Relaxed structures from a DFT study of Sn substituting for Co at the Σ11 (113)[1-10] symmetric tilt grain boundary in fluorite CoSi2

They can include metastable forms and reference structures, such as a clean host or a free molecule. Learned potentials proposed many of the starting structures, and made any amorphous part.

A bicrystal and its third vector (Co59Si120Sn), relaxed in r2SCAN:
180
Lattice="9.3966 6.233 0.0084 -5.638 6.233 -0.0017 0.0162 0.0081 24.3126" pbc="T T T"
Si -1.752 3.029 0.027
Si 1.754 2.996 0.037
Si 3.638 9.233 0.038
Si 0.132 9.263 0.034
Si -3.771 4.724 1.095
Si 3.748 4.726 1.103
Si 0.015 4.787 1.123
Si 1.895 11.02 1.132
Si -1.886 6.445 1.379
Si 5.633 6.446 1.39
Si 0.011 0.155 1.481
Si 1.892 6.388 1.488
Co 1.873 4.046 2.049
Co -1.871 4.112 2.02
Co 5.648 4.113 2.03
Co 3.754 10.281 2.053
Si 1.883 1.77 2.296
Si 0.001 8.036 2.288
Si 3.766 8.005 2.296
Si 7.517 8.036 2.29
Si -0.011 3.486 3.274
Si 3.771 3.487 3.268
Si 1.874 9.726 3.286
Si 5.65 9.726 3.278
Co -0.004 1.211 3.478
Co -1.872 7.441 3.453
Co 1.88 7.447 3.485
Co 5.646 7.447 3.467
Si -1.883 5.202 4.042
Si 1.873 5.195 4.041
Si 3.761 11.427 4.048
Si 5.643 5.204 4.051
Si -3.752 6.881 4.726
Si -0.003 6.89 4.746
Si 3.768 6.89 4.734
Si 7.515 6.897 4.759
Co -3.755 4.63 5.25
Co -0.01 4.628 5.239
Co 3.757 4.628 5.239
Co 1.885 10.868 5.257
Si -0.012 2.327 5.546
Si -1.877 8.555 5.545
Si 1.876 8.566 5.55
Si 5.645 8.562 5.557
Si 1.871 4.042 6.408
Si -1.88 4.063 6.444
Si 5.641 4.056 6.421
Si 3.764 10.304 6.444
Co 1.874 1.744 6.735
Co -0.001 7.999 6.769
Co 3.758 8 6.753
Co 7.517 8.002 6.792
Si -3.765 5.735 7.247
Si -0.014 5.739 7.215
Si 7.532 5.745 7.235
Si 3.747 5.761 7.196
Si -1.889 7.409 7.941
Si 0.002 1.204 7.968
Si 1.884 7.439 7.951
Si 5.631 7.446 7.969
Co -1.875 5.185 8.517
Co 1.849 5.169 8.47
Co 5.637 5.184 8.49
Co 3.759 11.433 8.538
Si 1.857 2.837 8.689
Si -1.868 2.907 8.75
Si 0.016 9.105 8.739
Si 3.768 9.125 8.696
Si 3.78 4.446 9.374
Si 1.83 10.854 9.646
Si -3.69 4.639 9.695
Si -0.05 4.604 9.674
Co 0.047 2.354 10.05
Co -1.905 8.46 10.008
Co 1.907 8.601 10.042
Co 5.62 8.575 10.046
Si 5.765 6.29 10.44
Si 1.752 6.351 10.371
Si -0.058 0.079 10.523
Si -1.844 6.111 10.644
Co 1.988 4.094 10.794
Co 3.76 10.288 10.834
Si 1.872 1.504 10.983
Si 3.764 7.912 11.01
Si 0.002 7.964 11.013
Si 7.536 8.018 11.021
Co -3.791 5.621 12.118
Co 0.111 5.689 12.072
Co 7.577 5.731 12.097
Si 3.559 2.833 12.182
Si 0.196 3.305 12.174
Sn 3.819 5.399 12.166
Si 5.589 9.541 12.182
Si 1.949 9.598 12.187
Si 1.876 1.428 13.31
Si 0.018 7.795 13.263
Si 3.764 7.918 13.288
Si 7.574 7.861 13.254
Si -1.835 6.003 13.546
Si 3.743 12.343 13.662
Si 1.808 6.208 13.831
Si 5.836 6.185 13.814
Co 0.045 2.231 14.206
Co 5.654 8.445 14.217
Co 1.896 8.495 14.222
Co -1.873 8.313 14.265
Si -3.731 4.503 14.487
Si 0.029 4.485 14.501
Si 1.918 10.732 14.551
Si 3.791 4.289 14.797
Si 1.884 2.742 15.511
Si -1.845 2.786 15.476
Si 0.031 8.981 15.508
Si 3.793 9.038 15.512
Co 1.91 5.05 15.728
Co 5.668 5.049 15.731
Co -1.848 5.055 15.653
Co 3.794 11.315 15.689
Si 0.033 1.089 16.242
Si -1.853 7.279 16.304
Si 1.918 7.321 16.263
Si 5.664 7.32 16.266
Si -3.724 5.609 16.96
Si 0.016 5.614 16.958
Si 3.791 5.632 17.024
Si 7.556 5.629 16.976
Co 1.908 1.633 17.487
Co 0.036 7.865 17.471
Co 3.79 7.885 17.465
Co 7.547 7.88 17.451
Si -1.851 3.946 17.759
Si 1.913 3.926 17.801
Si 5.671 3.93 17.808
Si 3.801 10.187 17.778
Si 0.022 2.21 18.649
Si -1.845 8.435 18.674
Si 1.913 8.446 18.66
Si 5.673 8.444 18.663
Co -3.72 4.506 18.983
Co 0.029 4.517 18.952
Co 3.791 4.501 19.007
Co 1.92 10.753 18.961
Si -3.732 6.763 19.475
Si 0.044 6.762 19.473
Si 3.787 6.767 19.469
Si 7.56 6.769 19.461
Si -1.84 5.076 20.18
Si 1.904 5.076 20.188
Si 5.681 5.078 20.19
Si 3.792 11.309 20.185
Co 0.03 1.088 20.724
Co -1.842 7.308 20.734
Co 1.916 7.323 20.731
Co 5.676 7.314 20.724
Si 0.027 3.402 20.898
Si 1.913 9.639 20.906
Si 3.8 3.364 20.975
Si 5.68 9.604 20.967
Si 1.983 1.643 21.904
Si -0.043 7.899 21.923
Si 3.866 7.879 21.903
Si 7.473 7.899 21.922
Co 1.884 3.927 22.229
Co -1.817 3.978 22.233
Co 5.701 3.98 22.241
Co 3.766 10.161 22.228
Si -5.58 6.205 22.707
Si 1.939 6.206 22.716
Si -1.855 6.347 22.836
Si 5.663 6.347 22.83
Co 0.032 2.244 22.991
Co 1.914 8.481 22.998
Si -3.728 4.546 23.176
Si 3.789 4.548 23.184
Si 0.035 4.712 23.175
Si 1.915 10.946 23.181
Co -3.799 6.844 24.237
Co 3.723 6.848 24.238
Co 0.097 6.909 24.285
Co 7.61 6.906 24.287
